Relaxed point defects in Sr2InTaO6 (P21/c)

Each is one defect in a periodic cell, named by the atoms that it adds and removes. Nearby atoms may have rearranged, and its site needn't be the most stable one. Unless it was free, the lattice is the bulk crystal's, which may come from another functional.

One O vacancy (In8O47Sr16Ta8), relaxed in r2SCAN:
79
Lattice="-11.4685 0 -0.0056 -5.7273 5.7658 8.1168 11.4546 0 -16.2336" pbc="T T T"
O 5.369 0.104 -14.15
O 1.522 1.2 -12.646
O 7.291 1.18 -12.464
Ta 0.043 0.009 -12.156
Ta 5.708 0 -12.189
O -1.133 1.584 -12.082
O 4.552 1.582 -11.884
Sr -2.882 0.12 -10.181
Sr -0.069 3.085 -10.175
Sr 2.956 0.149 -10.128
O -3.226 2.733 -10.117
O 2.409 2.698 -10.109
Sr 5.703 3.145 -10.11
O -1.283 1.675 -8.469
O 3.989 4.418 -8.511
O -1.695 4.455 -8.464
O 4.434 1.683 -8.434
Ta -2.868 2.863 -8.161
Ta 2.849 2.871 -8.167
O -4.429 4.019 -7.96
O -4.024 1.269 -7.853
O 1.689 1.266 -7.85
O 1.271 4.047 -7.869
In -5.853 5.76 -7.664
Sr -5.703 2.651 -6.153
O -2.466 2.959 -6.225
O 3.245 2.953 -6.221
Sr -2.853 5.598 -6.167
Sr 0.031 2.681 -6.106
Sr 2.696 5.563 -6.097
O -6.134 0.035 -6.028
O -0.39 0.086 -6.013
O -4.575 4.23 -4.527
O -4.191 1.222 -4.402
O 1.172 4.19 -4.399
O 1.559 1.204 -4.338
Ta -5.737 0.014 -4.067
In -2.883 2.901 -4.107
In 2.876 2.887 -4.103
Ta -0.009 0.008 -4.027
O -7.292 4.641 -3.965
O -1.6 4.6 -3.851
O -6.898 1.598 -3.813
O -1.198 1.598 -3.807
O -5.315 5.679 -2.199
O 0.369 5.619 -2.141
Sr -8.673 0.158 -2.006
Sr -2.764 0.209 -2.037
O -8.931 2.851 -1.997
O -3.291 2.862 -1.996
Sr -5.781 2.999 -2.011
Sr 0.014 2.958 -2.032
O -1.342 1.717 -0.351
O -7.391 4.463 -0.374
O -7.015 1.693 -0.29
O -1.687 4.465 -0.296
Ta -8.589 2.882 -0.019
Ta -2.869 2.89 -0.038
In -5.741 5.763 0.003
In 0.009 5.759 -0.028
O -9.725 1.314 0.19
O -10.145 4.081 0.245
O -4.458 4.076 0.228
O -4.042 1.307 0.256
O -8.183 3.004 1.915
O -2.513 2.999 1.914
Sr -5.685 2.74 2.014
Sr -11.463 2.876 2.015
Sr -8.605 5.609 2.031
Sr -2.921 5.607 2.022
O -10.274 4.206 3.751
O -4.552 4.2 3.775
In -8.597 2.877 4.033
In -2.869 2.88 4.027
O -13.017 4.574 4.341
O -7.307 4.575 4.321
O -11.037 5.712 5.974
O -5.413 5.733 5.999
In -11.459 5.763 8.079
